Relaxed structures: Im-3m Na(110) on I4/m Ti5Te4(100)

6 cells of Na(110) on 2 of Ti5Te4(100), with [1-1-1] along [001]; the film is strained by +3.2% and −0.9% in the plane and −0.5% along its normal. The learned potential PET-MAD placed the film on the substrate, for up to three pairs of terminations. DFT then relaxed up to 6 Å on each side of the interface, with the rest of the substrate held and the rest of the film rigid, and the same atoms of each slab alone.

The interface (Na24Te24Ti30), relaxed in r2SCAN+rVV10:
78
Lattice="7.4753 0 0 0 10.152 0 0 0 40.32" pbc="T T F"
Te 0.001 0.631 7.01
Te 3.739 0.631 7.01
Ti 1.867 9.086 8.184
Ti 5.605 9.086 8.184
Ti 1.87 1.688 8.79
Ti 5.607 1.688 8.79
Te 0.001 7.308 9.25
Te 3.739 7.308 9.25
Ti 0.003 0.004 9.936
Ti 3.741 0.004 9.936
Te 0.001 2.917 10.453
Te 3.739 2.917 10.453
Ti 1.871 8.23 11.157
Ti 5.609 8.23 11.157
Ti 1.873 1.297 11.779
Ti 5.61 1.297 11.779
Te 1.867 5.666 12.157
Te 5.605 5.666 12.157
Te 0.002 9.565 12.744
Te 3.739 9.565 12.744
Ti 0 3.826 13.083
Ti 3.738 3.826 13.083
Ti 0 6.969 13.726
Ti 3.738 6.969 13.726
Te 1.869 2.238 14.386
Te 5.606 2.238 14.386
Ti 1.869 5.076 14.975
Ti 5.606 5.076 14.975
Te 1.869 7.914 15.565
Te 5.606 7.914 15.565
Ti 0 3.183 16.225
Ti 3.738 3.183 16.225
Ti 0 6.326 16.868
Ti 3.738 6.326 16.868
Te 3.735 0.607 17.247
Te 7.473 0.614 17.252
Te 1.869 4.484 17.794
Te 5.605 4.484 17.794
Ti 1.862 8.856 18.178
Ti 5.609 8.856 18.178
Ti 1.874 1.94 18.837
Ti 5.595 1.94 18.837
Te 3.735 7.236 19.469
Te 7.473 7.234 19.483
Ti 3.734 0 20.029
Ti 7.473 10.146 20.029
Te 3.734 2.833 20.744
Te 7.471 2.848 20.715
Ti 1.879 8.472 21.075
Ti 5.588 8.473 21.075
Ti 1.835 1.038 21.77
Ti 5.63 1.038 21.769
Te 7.469 9.407 22.937
Te 3.732 9.461 22.942
Na 3.717 3.683 23.948
Na 7.455 3.694 23.945
Na 1.695 7.127 24.444
Na 5.418 7.135 24.44
Na 1.926 0.61 25.183
Na 5.678 0.611 25.181
Na 2.038 5.147 27.24
Na 5.774 5.149 27.238
Na 3.53 8.539 27.524
Na 7.268 8.535 27.521
Na 0.344 1.989 27.718
Na 4.082 1.988 27.716
Na 1.931 0.199 30.478
Na 5.668 0.199 30.478
Na 3.176 3.583 30.478
Na 6.914 3.583 30.478
Na 0.685 6.967 30.478
Na 4.422 6.967 30.478
Na 0.685 1.895 33.42
Na 4.423 1.895 33.42
Na 1.931 5.279 33.42
Na 5.668 5.279 33.42
Na 3.177 8.663 33.42
Na 6.914 8.663 33.42

The strained slab of Im-3m Na(110) alone (Na24), relaxed in r2SCAN+rVV10:
24
Lattice="7.4753 0 0 0 10.152 0 0 0 22.4" pbc="T T F"
Na 1.925 0.219 6.814
Na 5.668 0.227 6.838
Na 3.2 3.592 6.831
Na 6.942 3.597 6.813
Na 0.706 6.986 6.817
Na 4.443 6.983 6.806
Na 0.688 1.907 9.712
Na 4.428 1.915 9.735
Na 1.943 5.293 9.717
Na 5.684 5.297 9.706
Na 3.193 8.682 9.697
Na 6.927 8.67 9.71
Na 1.943 0.216 12.653
Na 5.681 0.216 12.653
Na 3.189 3.6 12.653
Na 6.927 3.6 12.653
Na 0.697 6.984 12.653
Na 4.435 6.984 12.653
Na 0.698 1.912 15.594
Na 4.435 1.912 15.594
Na 1.943 5.296 15.594
Na 5.681 5.296 15.594
Na 3.189 8.68 15.594
Na 6.927 8.68 15.594
